Relaxed structures from a DFT study of a regular Al-O bond near the interface of amorphous Al2O3 on amorphous In3GaZn2O8

They can include metastable forms and reference structures, such as a clean host or a free molecule. Learned potentials proposed many of the starting structures, and made any amorphous part.

A reaction's end (Al52FGa10HIn30O158Zn20), relaxed in r2SCAN:
272
Lattice="11 0 0 0 11 0 0 0 26.1985" pbc="T T T"
O 0.375 10.124 0.203
In 8.302 3.494 0.311
O 7.527 9.436 0.262
In 2.525 3.749 0.605
O 5.569 7.1 0.614
Zn 6.899 0.201 0.823
Zn 3.545 0.378 0.765
O 9.266 5.173 0.984
Ga 5.73 5.208 1.061
In 3.492 7.439 1.098
In 9.391 9.132 1.131
O 5.937 3.157 1.159
O 1.345 7.763 1.185
O 3.845 5.202 1.415
In 0.119 6.048 1.45
Zn 0.035 2.484 1.597
O 9.167 2.26 1.711
O 3.271 9.701 1.712
O 3.269 2.072 1.897
Zn 1.332 9.737 1.972
O 1.029 4.016 2.301
O 5.849 0.101 2.45
O 9.444 7.489 2.44
O 0.851 0.827 2.574
O 8.85 10.554 2.584
Zn 8.472 5.716 2.676
In 5.297 2.113 2.822
O 6.546 5.605 2.754
O 3.987 7.266 3.156
Zn 4.093 5.184 3.407
Ga 10.33 0.124 3.525
Ga 2.321 1.598 3.461
Zn 8.858 2.764 3.522
In 4.319 9.525 3.513
O 0.587 6.549 3.642
O 0.223 9.457 3.65
O 7.15 1.994 3.94
O 9.446 4.533 4.032
O 3.628 0.491 4.221
O 4.691 3.543 4.228
Ga 10.185 7.737 4.159
O 6.148 8.955 4.247
In 7.273 10.722 4.159
Zn 2.347 7.166 4.277
In 0.639 4.492 4.37
In 6.402 6.896 4.53
O 10.022 1.536 4.617
O 2.656 5.333 4.84
O 1.765 2.622 4.891
O 8.514 7.155 5.025
O 2.984 8.811 5.122
Zn 1.17 9.439 5.398
In 6.331 2.905 5.639
O 8.841 10.18 5.574
O 6.836 5.005 5.687
O 6.371 0.55 6
Zn 4.318 0.563 6.019
O 10.824 8.079 5.957
In 8.945 5.05 6.064
In 3.169 3.918 6.178
O 5.186 6.961 6.261
O 0.087 4.887 6.393
In 9.118 1.067 6.466
Zn 1.191 1.599 6.487
O 4.53 2.416 6.647
O 8.149 2.989 6.795
O 1.257 10.688 6.817
In 8.851 8.437 6.853
In 3.961 8.368 7.022
Zn 5.859 5.5 7.317
Zn 0.334 6.586 7.336
O 10.639 1.842 7.556
O 4.306 10.379 7.59
O 2.105 2.894 7.717
O 9.247 6.452 7.669
O 1.916 7.94 7.691
O 7.168 8.811 8.034
In 6.413 10.813 8.014
O 4.162 4.763 8.097
Ga 0.957 9.541 8.194
O 8.346 0.579 8.393
In 3.967 2.575 8.719
O 10.195 9.222 8.8
In 7.784 2.762 8.895
O 6.818 4.81 8.939
O 5.925 1.764 8.954
In 0.334 3.065 8.991
O 4.427 8.101 9.206
Zn 8.603 5.612 9.277
Zn 2.434 7.493 9.546
O 0.554 6.697 9.685
O 9.456 3.866 9.774
O 1.778 9.692 9.857
In 3.906 10.139 9.858
O 3.197 1.093 9.959
In 4.884 5.211 10.045
In 6.585 8.248 9.969
In 9.345 10.975 10.112
O 6.017 10.295 10.214
Ga 10.274 7.933 10.303
O 1.675 3.727 10.408
O 8.518 7.238 10.403
O 10.789 1.427 10.459
Zn 1.465 0.508 10.671
O 4.529 3.298 10.748
Zn 5.969 1.509 10.915
O 7.975 1.59 10.877
O 3.191 6.409 10.977
O 6.026 6.509 11.176
In 1.36 5.47 11.498
O 10.002 9.426 11.518
Ga 2.92 2.88 11.61
In 9.36 2.801 11.807
F 10.782 6.883 12.032
O 3.697 9.55 12.024
Zn 7.879 6.427 12.125
O 2.075 1.396 12.328
In 4.497 7.523 12.273
O 10.775 4.358 12.641
O 8.158 4.545 12.563
H 9.96 4.918 12.628
O 6.263 8.634 12.617
O 5.271 1.273 12.678
O 2.692 4.293 12.806
Zn 5.462 10.385 12.809
O 10.043 1.456 13.32
Ga 9.977 8.794 13.292
O 8.645 7.518 13.569
Ga 0.861 1.372 13.666
In 2.444 9.37 13.668
O 3.44 7.467 14.011
O 0.643 8.283 13.969
O 5.669 3.988 14.068
Ga 5.838 2.136 14.174
Al 7.564 4.236 14.224
Zn 3.856 4.732 14.185
Al 0.093 4.231 14.443
O 7.664 2.442 14.454
In 7.126 8.564 14.57
O 1.311 10.869 14.567
O 6.292 10.475 14.654
O 0.924 2.772 14.819
O 9.395 9.887 14.772
O 1.214 5.468 14.867
O 9.458 4.533 15.013
In 9.088 1.064 15.209
Al 0.774 7.11 15.269
O 7.26 5.654 15.36
O 3.135 9.411 15.697
O 5.192 1.624 15.884
O 4.012 5.762 15.867
Al 3.694 7.666 15.893
O 5.621 7.671 15.912
Al 8.929 5.933 16.003
O 10.157 7.232 15.998
Al 6.071 0.096 16.264
Al 9.714 8.974 16.311
Al 1.824 10.467 16.276
O 2.904 3.507 16.352
Al 5.74 5.831 16.382
Al 2.262 5.212 16.538
O 2.001 7.106 16.497
Al 1.203 2.594 16.621
O 8.025 8.517 16.626
O 10.311 1.997 16.726
O 7.76 0.4 16.771
O 2.033 1.076 16.893
O 0.264 9.692 16.936
Al 4.446 2.88 16.958
O 0.488 4.236 17.126
O 5.68 4.168 17.214
O 5.465 9.875 17.383
Al 9.722 3.516 17.478
Al 6.484 8.281 17.485
O 8.829 5.098 17.555
O 7.97 2.839 17.878
O 6.599 6.4 17.949
O 3.982 7.751 17.9
Al 7.206 4.419 18.127
O 2.565 10.194 18.223
O 2.472 5.286 18.345
Al 7.874 1.175 18.357
O 4.17 1.979 18.439
Al 4.095 9.411 18.38
Al 2.499 1.077 18.723
Al 0.8 9.584 18.682
O 1.37 2.53 18.771
Al 2.68 6.951 18.818
Al 1.075 4.363 19.041
O 6.439 0.568 19.209
O 1.296 7.969 19.174
O 6.786 8.552 19.245
O 10.112 3.441 19.273
O 10.121 9.068 19.291
O 9.29 0.83 19.376
O 10.989 5.711 19.5
O 0.771 0.181 19.569
Al 10.841 1.816 19.558
Al 7.175 6.816 19.674
O 7.443 4.731 19.882
Al 10.635 7.412 19.925
Al 5.028 1.524 19.952
Al 9.38 5.02 20.013
O 8.88 6.799 20.045
O 4.505 9.379 20.165
Al 6.351 9.981 20.329
Al 9.44 10.314 20.293
O 3.32 0.861 20.406
O 3.403 6.774 20.457
O 1.838 4.269 20.836
O 5.854 2.838 20.931
O 5.896 6.403 20.858
O 7.941 10.184 21.118
O 0.414 1.888 21.284
Al 6.073 4.653 21.294
Al 4.771 7.76 21.257
O 5.524 0.365 21.43
Al 0.92 0.176 21.482
Al 2.916 5.49 21.549
Al 3.754 10.47 21.514
O 0.1 7.426 21.645
O 2.044 9.812 21.567
O 9.726 4.673 21.733
O 10.383 10.387 21.762
O 6.125 8.764 21.969
Al 1.373 3.088 22.064
O 4.327 4.577 22.166
Al 6.397 1.715 22.259
Al 1.67 8.135 22.39
Al 0.115 5.755 22.553
O 3.601 8.243 22.572
O 8.094 2.137 22.69
O 1.898 6.295 22.737
Al 7.532 9.479 22.681
O 7.123 4.772 22.811
Al 8.683 3.868 22.909
O 2.765 2.392 22.963
O 0.672 4.056 23.298
O 3.926 10.878 23.336
O 0.979 0.412 23.453
Al 4.106 3.42 23.501
O 8.973 8.843 23.491
Al 10.442 9.966 23.459
O 5.547 2.378 23.678
O 7.008 10.957 23.657
Al 2.612 0.878 23.89
O 0.736 8.783 23.88
O 10.126 5.948 24.003
O 4.99 6.372 24.085
Al 8.325 1.201 24.233
Al 6.539 5.697 24.236
Al 4.108 7.832 24.2
Al 5.35 10.722 24.386
Al 9.284 7.361 24.494
O 9.777 0.272 24.577
O 9.265 3.496 24.55
O 7.564 7.045 24.835
O 5.353 9.017 24.82
Al 10.962 4.09 24.901
O 3.979 3.395 25.279
O 2.795 8.015 25.349
Al 0.463 0.701 25.363
O 2.289 0.772 25.574
Al 5.645 2.576 25.601
O 6.565 4.538 25.574
O 7.417 1.738 25.656
Al 1.006 8.436 25.654
O 5.141 0.732 25.831
O 0.33 2.448 25.819
Al 6.539 8.146 25.824
O 10.234 7.846 25.885
O 1.037 5.024 25.979

A reaction's end (Al52FGa10HIn30O158Zn20), relaxed in r2SCAN:
272
Lattice="11 0 0 0 11 0 0 0 26.1985" pbc="T T T"
O 0.406 10.121 0.207
In 8.316 3.485 0.318
O 7.537 9.422 0.268
In 2.523 3.719 0.6
O 5.579 7.08 0.617
Zn 6.922 0.192 0.836
Zn 3.576 0.354 0.77
O 9.279 5.164 0.987
Ga 5.731 5.186 1.062
In 3.503 7.418 1.105
In 9.403 9.13 1.136
O 5.944 3.143 1.163
O 1.36 7.754 1.198
O 3.845 5.178 1.415
In 0.128 6.04 1.465
Zn 0.032 2.474 1.617
O 9.165 2.244 1.722
O 3.275 9.686 1.72
O 3.273 2.05 1.902
Zn 1.333 9.729 1.984
O 1.029 4.003 2.312
O 5.846 0.085 2.45
O 9.437 7.479 2.432
O 0.842 0.805 2.589
O 8.838 10.548 2.585
Zn 8.466 5.709 2.673
In 5.293 2.098 2.821
O 6.543 5.58 2.754
O 3.995 7.236 3.167
Zn 4.061 5.149 3.403
Ga 10.314 0.111 3.542
Ga 2.323 1.573 3.457
Zn 8.842 2.74 3.533
In 4.306 9.511 3.522
O 0.568 6.533 3.648
O 0.202 9.439 3.649
O 7.13 1.974 3.952
O 9.423 4.514 4.032
O 3.636 0.479 4.236
O 4.661 3.513 4.237
Ga 10.16 7.72 4.156
In 7.255 10.707 4.164
Zn 2.337 7.137 4.268
O 6.125 8.947 4.277
In 0.609 4.475 4.378
In 6.36 6.873 4.519
O 9.988 1.512 4.642
O 2.628 5.304 4.838
O 1.735 2.596 4.869
O 8.477 7.134 4.999
O 2.956 8.789 5.105
Zn 1.14 9.404 5.399
O 8.823 10.161 5.565
In 6.305 2.886 5.65
O 6.798 4.983 5.687
Zn 4.319 0.54 6.041
O 6.4 0.552 6.05
O 10.784 8.057 5.956
In 3.145 3.858 6.144
In 8.904 5.038 6.057
O 5.135 6.918 6.243
Zn 1.127 1.548 6.432
O 0.038 4.872 6.4
In 9.027 1.04 6.486
O 4.518 2.386 6.673
O 8.111 2.983 6.817
In 8.804 8.422 6.828
O 1.272 10.653 6.811
In 3.915 8.334 6.999
Zn 5.809 5.47 7.313
Zn 0.276 6.57 7.349
O 10.596 1.755 7.531
O 4.309 10.334 7.593
O 2.051 2.836 7.653
O 9.161 6.452 7.651
O 1.875 7.928 7.683
O 7.109 8.808 7.98
O 4.104 4.72 8.092
In 6.377 10.82 8.079
Ga 0.891 9.526 8.183
O 8.288 0.597 8.469
In 3.872 2.57 8.736
O 10.13 9.233 8.791
In 7.725 2.779 8.911
In 0.286 3.004 8.944
O 5.851 1.774 9.031
O 6.742 4.83 8.964
O 4.379 8.019 9.159
Zn 8.562 5.607 9.268
O 0.417 6.719 9.582
Zn 2.374 7.54 9.557
O 9.435 3.883 9.697
O 1.733 9.634 9.848
In 3.874 10.088 9.832
O 3.165 1.021 9.898
In 6.516 8.122 9.853
In 4.755 5.235 10.026
In 9.25 0.053 10.229
O 1.769 3.725 10.228
Ga 10.163 7.988 10.282
O 5.996 10.14 10.277
O 10.777 1.423 10.43
O 8.436 7.215 10.425
Zn 1.44 0.49 10.618
O 7.915 1.746 10.935
O 4.431 3.334 10.85
Zn 5.877 1.827 11
O 3.059 6.383 10.98
In 1.135 5.471 11.2
O 5.922 6.497 11.189
O 9.869 9.447 11.545
Ga 2.771 2.951 11.649
In 9.334 2.973 11.838
F 10.751 7.042 11.973
O 3.669 9.464 11.97
Zn 7.818 6.488 12.197
O 2.018 1.392 12.283
O 10.889 4.246 12.332
In 4.43 7.459 12.33
Zn 5.572 10.293 12.435
O 5.236 1.13 12.632
O 7.972 4.569 12.62
O 6.242 8.546 12.749
O 2.402 4.284 12.923
O 9.963 1.436 13.279
Ga 9.997 8.737 13.311
Ga 0.771 1.337 13.606
H 9.385 4.894 13.732
O 8.649 7.47 13.704
In 2.483 9.416 13.694
Al 0.662 4.314 13.917
O 5.371 3.7 14.01
O 0.677 8.291 13.996
Al 7.08 4.139 14.078
O 3.426 7.532 14.075
Ga 5.813 1.79 14.222
Zn 3.656 4.501 14.373
O 7.571 2.464 14.46
O 9.873 4.879 14.584
In 7.159 8.724 14.609
O 1.336 10.912 14.578
O 0.969 2.79 14.691
O 6.404 10.698 14.671
O 9.402 9.889 14.762
O 1.393 5.508 14.945
In 9.041 1.093 15.174
O 7.22 5.535 15.214
Al 0.826 7.128 15.319
Al 8.971 5.974 15.704
O 3.152 9.459 15.741
O 4.045 5.806 15.898
Al 3.721 7.697 15.928
O 5.675 7.699 15.913
O 5.184 1.578 15.991
O 10.191 7.273 16.011
O 2.969 3.541 16.254
Al 9.749 9.004 16.323
Al 1.844 10.531 16.303
Al 6.146 0.118 16.365
Al 5.775 5.861 16.355
Al 1.174 2.635 16.456
O 10.323 2.072 16.606
Al 2.294 5.245 16.596
O 2.022 7.146 16.597
O 8.044 8.598 16.633
O 7.836 0.426 16.829
O 1.998 1.161 16.926
Al 4.486 2.91 16.969
O 0.287 9.745 16.958
O 0.585 4.212 17.178
O 5.736 4.184 17.169
O 8.863 5.037 17.219
O 5.505 9.871 17.404
Al 9.786 3.527 17.484
Al 6.522 8.283 17.497
O 8.025 2.856 17.917
O 6.691 6.402 17.902
O 4.031 7.779 17.923
Al 7.293 4.456 18.033
O 2.591 10.263 18.231
Al 7.92 1.21 18.409
O 2.545 5.283 18.387
Al 4.112 9.445 18.388
O 4.179 2.064 18.473
Al 0.828 9.619 18.704
Al 2.517 1.145 18.753
Al 2.709 6.974 18.814
O 1.407 2.55 18.945
Al 1.129 4.364 19.066
O 6.456 0.582 19.201
O 1.342 8.008 19.201
O 10.127 3.468 19.283
O 6.818 8.536 19.256
O 10.153 9.08 19.305
O 9.328 0.863 19.425
O 0.02 5.724 19.475
O 0.779 0.19 19.632
Al 10.873 1.85 19.643
Al 7.23 6.798 19.664
O 7.52 4.776 19.813
Al 10.684 7.425 19.93
Al 5.059 1.547 19.958
Al 9.434 5.033 20.066
O 8.931 6.81 20.066
O 4.537 9.396 20.17
Al 6.384 9.98 20.33
Al 9.488 10.328 20.313
O 3.369 0.873 20.415
O 3.429 6.793 20.467
O 5.93 6.397 20.838
O 5.917 2.855 20.926
O 1.833 4.322 20.893
O 7.974 10.188 21.115
Al 4.808 7.767 21.247
Al 6.104 4.659 21.286
O 5.569 0.378 21.436
O 0.403 1.897 21.373
Al 0.935 0.181 21.533
Al 3.789 10.486 21.523
Al 2.953 5.518 21.574
O 2.079 9.832 21.597
O 0.16 7.41 21.651
O 9.777 4.667 21.767
O 10.405 10.376 21.8
O 6.163 8.761 21.963
Al 1.399 3.104 22.095
O 4.36 4.575 22.161
Al 6.431 1.727 22.263
Al 1.714 8.148 22.405
Al 0.181 5.759 22.588
O 3.646 8.255 22.576
O 8.128 2.13 22.71
Al 7.566 9.475 22.677
O 7.161 4.774 22.802
O 1.958 6.317 22.788
Al 8.717 3.861 22.926
O 2.796 2.39 22.967
O 0.724 4.072 23.342
O 3.962 10.887 23.346
O 1.011 0.408 23.491
Al 4.133 3.424 23.504
O 8.995 8.829 23.504
Al 10.461 9.95 23.492
O 5.577 2.387 23.68
O 7.04 10.939 23.669
Al 2.649 0.882 23.908
O 0.763 8.777 23.893
O 10.169 5.951 24.025
O 5.015 6.357 24.083
Al 8.343 1.178 24.245
Al 6.564 5.682 24.238
Al 4.128 7.816 24.203
Al 5.382 10.704 24.393
Al 9.304 7.351 24.51
O 9.801 0.265 24.599
O 9.291 3.509 24.569
O 7.586 7.025 24.849
O 5.374 9 24.825
Al 10.978 4.111 24.925
O 3.996 3.385 25.282
Al 0.495 0.704 25.375
O 2.819 8.005 25.358
O 2.323 0.788 25.593
Al 5.664 2.568 25.602
O 6.577 4.518 25.573
O 7.438 1.729 25.662
Al 1.03 8.429 25.666
O 5.166 0.721 25.834
O 0.359 2.454 25.842
Al 6.554 8.128 25.832
O 10.252 7.85 25.896
O 1.058 5.034 26.002

A reaction's end (Al52FGa10HIn30O158Zn20), relaxed in HSE06:
272
Lattice="11 0 0 0 11 0 0 0 26.1985" pbc="T T T"
O 0.33 10.052 0.208
O 7.528 9.45 0.251
In 8.253 3.508 0.38
In 2.575 3.754 0.648
O 5.538 7.167 0.622
Zn 6.912 0.216 0.785
Zn 3.573 0.349 0.76
O 9.25 5.154 1.025
Ga 5.741 5.28 1.048
O 5.973 3.18 1.14
In 3.47 7.453 1.092
O 1.316 7.698 1.14
In 9.376 9.078 1.087
O 3.867 5.215 1.416
In 0.109 5.994 1.424
Zn 0.063 2.422 1.615
O 9.191 2.259 1.709
O 3.262 9.675 1.729
O 3.287 2.047 1.903
Zn 1.325 9.694 1.96
O 1.049 3.987 2.291
O 5.864 0.119 2.426
O 9.477 7.477 2.413
O 0.873 0.795 2.588
O 8.871 10.496 2.578
O 6.545 5.653 2.748
Zn 8.483 5.718 2.721
In 5.344 2.116 2.782
O 3.951 7.259 3.144
Zn 4.122 5.165 3.42
Ga 10.338 0.08 3.511
Ga 2.35 1.565 3.475
Zn 8.886 2.718 3.535
In 4.29 9.483 3.535
O 0.594 6.511 3.624
O 0.25 9.429 3.654
O 7.166 1.972 3.942
O 9.46 4.497 4.04
Ga 10.214 7.723 4.131
In 7.273 10.71 4.14
O 3.599 0.42 4.249
O 4.733 3.504 4.186
O 6.14 8.951 4.21
Zn 2.348 7.118 4.287
In 0.661 4.467 4.351
In 6.429 6.909 4.544
O 10.031 1.475 4.616
O 1.779 2.6 4.895
O 2.686 5.285 4.854
O 8.532 7.142 4.989
O 2.967 8.764 5.147
Zn 1.175 9.443 5.422
In 6.324 2.902 5.614
O 8.81 10.169 5.587
O 6.859 4.999 5.675
O 10.816 8.074 5.935
O 6.379 0.538 5.993
Zn 4.347 0.56 6.023
In 8.963 5 6.06
In 3.127 3.907 6.248
O 0.11 4.897 6.339
O 5.208 6.962 6.252
In 9.119 1.053 6.467
Zn 1.171 1.603 6.509
O 4.535 2.425 6.646
O 8.113 2.964 6.79
In 8.857 8.404 6.818
O 1.17 10.685 6.854
In 3.951 8.33 7.023
Zn 5.867 5.479 7.301
Zn 0.34 6.586 7.263
O 10.59 2.005 7.476
O 9.26 6.415 7.647
O 4.345 10.329 7.569
O 1.894 7.906 7.695
O 2.12 2.844 7.774
O 7.192 8.784 7.997
In 6.449 10.784 7.984
O 4.167 4.752 8.083
Ga 0.948 9.509 8.219
O 8.373 0.561 8.399
In 4.007 2.535 8.732
O 10.199 9.197 8.832
In 7.793 2.74 8.89
O 6.815 4.798 8.937
O 5.959 1.725 8.975
In 0.327 2.989 9.055
O 4.435 8.06 9.172
Zn 8.613 5.583 9.271
Zn 2.404 7.507 9.578
O 9.43 3.818 9.819
O 0.553 6.709 9.785
O 1.823 9.636 9.85
In 3.947 10.083 9.832
O 3.267 1.015 9.925
In 6.586 8.189 9.895
In 4.862 5.218 10.03
In 9.372 10.958 10.124
O 6.052 10.225 10.183
Ga 10.252 7.926 10.336
O 10.871 1.325 10.389
O 1.615 3.75 10.447
O 8.505 7.21 10.401
Zn 1.558 0.474 10.679
O 4.469 3.322 10.714
Zn 6.04 1.348 10.908
O 8.032 1.546 10.892
O 3.188 6.409 10.985
O 6.001 6.528 11.149
In 1.339 5.496 11.528
O 9.978 9.408 11.541
Ga 2.893 2.951 11.624
In 9.274 2.845 11.883
O 3.683 9.537 12.035
F 10.73 6.855 12.105
Zn 7.846 6.458 12.15
O 2.102 1.438 12.318
In 4.477 7.509 12.286
O 8.115 4.565 12.613
O 5.332 1.241 12.673
O 10.752 4.356 12.687
H 9.986 4.967 12.676
O 6.211 8.593 12.705
O 2.692 4.343 12.82
Zn 5.416 10.35 12.882
O 10.063 1.486 13.316
Ga 9.961 8.794 13.319
O 8.616 7.543 13.6
Ga 0.883 1.394 13.652
In 2.439 9.352 13.688
O 3.43 7.477 14.027
O 0.632 8.298 13.99
O 5.657 3.952 14.112
Ga 5.859 2.103 14.182
Al 7.531 4.233 14.266
Zn 3.833 4.671 14.256
O 7.684 2.436 14.436
Al 0.085 4.236 14.488
In 7.104 8.568 14.611
O 1.345 10.891 14.551
O 6.295 10.485 14.69
O 0.945 2.783 14.816
O 9.405 9.911 14.789
O 1.202 5.486 14.875
O 9.453 4.522 15.08
In 9.107 1.072 15.208
Al 0.766 7.122 15.286
O 7.252 5.648 15.396
O 3.13 9.412 15.709
O 5.211 1.63 15.901
O 4.007 5.776 15.89
Al 3.683 7.666 15.908
O 5.616 7.674 15.938
Al 8.92 5.95 16.032
O 10.146 7.247 16.007
Al 6.089 0.108 16.299
O 2.927 3.524 16.335
Al 9.713 8.99 16.321
Al 1.831 10.485 16.271
Al 5.728 5.844 16.413
O 1.99 7.108 16.512
Al 1.217 2.604 16.619
Al 2.251 5.223 16.555
O 8.023 8.531 16.637
O 10.322 2.015 16.704
O 7.78 0.423 16.775
O 2.051 1.091 16.887
O 0.273 9.708 16.927
Al 4.459 2.89 16.966
O 0.509 4.248 17.1
O 5.681 4.182 17.234
Al 9.732 3.538 17.443
O 5.47 9.879 17.398
Al 6.483 8.286 17.503
O 8.845 5.128 17.594
O 7.986 2.871 17.859
O 3.969 7.757 17.912
O 6.6 6.411 17.963
Al 7.21 4.442 18.134
O 2.569 10.218 18.22
Al 7.886 1.212 18.352
O 4.179 2.004 18.449
O 2.47 5.291 18.357
Al 4.088 9.418 18.376
Al 2.515 1.098 18.719
Al 0.807 9.603 18.672
O 1.383 2.545 18.756
Al 2.669 6.957 18.83
Al 1.065 4.373 19.042
O 6.444 0.607 19.185
O 10.146 3.462 19.23
O 1.299 7.995 19.177
O 6.771 8.555 19.257
O 10.121 9.089 19.265
O 9.303 0.859 19.358
Al 10.854 1.834 19.545
O 10.995 5.744 19.455
O 0.771 0.196 19.558
Al 7.17 6.822 19.691
O 7.438 4.757 19.884
Al 9.385 5.042 19.947
Al 10.631 7.433 19.904
Al 5.045 1.56 19.969
O 8.882 6.816 20.022
O 4.496 9.4 20.158
Al 6.342 10.01 20.309
Al 9.446 10.339 20.266
O 3.318 0.895 20.404
O 3.391 6.785 20.472
O 1.819 4.292 20.855
O 5.893 6.42 20.881
O 5.864 2.861 20.966
O 7.939 10.214 21.077
O 0.429 1.896 21.269
Al 6.089 4.666 21.323
Al 4.767 7.784 21.258
O 5.534 0.4 21.4
Al 0.925 0.184 21.466
Al 3.761 10.508 21.488
O 9.778 4.654 21.635
Al 2.899 5.511 21.575
O 0.088 7.447 21.625
O 2.054 9.829 21.56
O 10.381 10.403 21.736
O 6.109 8.819 21.964
Al 1.347 3.108 22.069
O 4.313 4.601 22.198
Al 6.459 1.718 22.296
Al 1.654 8.146 22.373
Al 0.054 5.763 22.509
O 3.576 8.23 22.57
O 8.123 2.29 22.69
O 1.835 6.292 22.747
Al 7.507 9.577 22.659
O 7.134 4.853 22.837
O 2.728 2.425 23.006
Al 8.773 4.088 22.976
O 0.596 4.045 23.313
O 3.937 10.915 23.295
O 0.979 0.414 23.432
Al 10.406 9.983 23.428
Al 4.103 3.424 23.51
O 8.929 8.896 23.467
O 6.997 0.082 23.579
O 5.544 2.401 23.687
O 9.786 5.892 23.775
Al 2.609 0.868 23.873
O 0.701 8.793 23.857
O 4.955 6.416 24.127
Al 8.484 1.469 24.246
Al 6.508 5.755 24.245
Al 4.093 7.885 24.202
Al 5.37 10.793 24.337
Al 9.203 7.38 24.416
O 9.79 0.304 24.557
O 9.306 3.357 24.593
O 7.507 7.114 24.834
O 5.335 9.088 24.802
Al 0.043 3.823 24.949
Al 0.49 0.587 25.349
O 3.98 3.391 25.295
O 2.773 8.034 25.345
O 2.309 0.619 25.546
O 7.426 1.779 25.649
Al 5.651 2.576 25.59
O 6.581 4.615 25.596
Al 0.974 8.399 25.621
O 5.153 0.752 25.82
O 0.401 2.304 25.849
O 10.212 7.778 25.798
Al 6.497 8.203 25.812
O 0.999 4.906 25.97
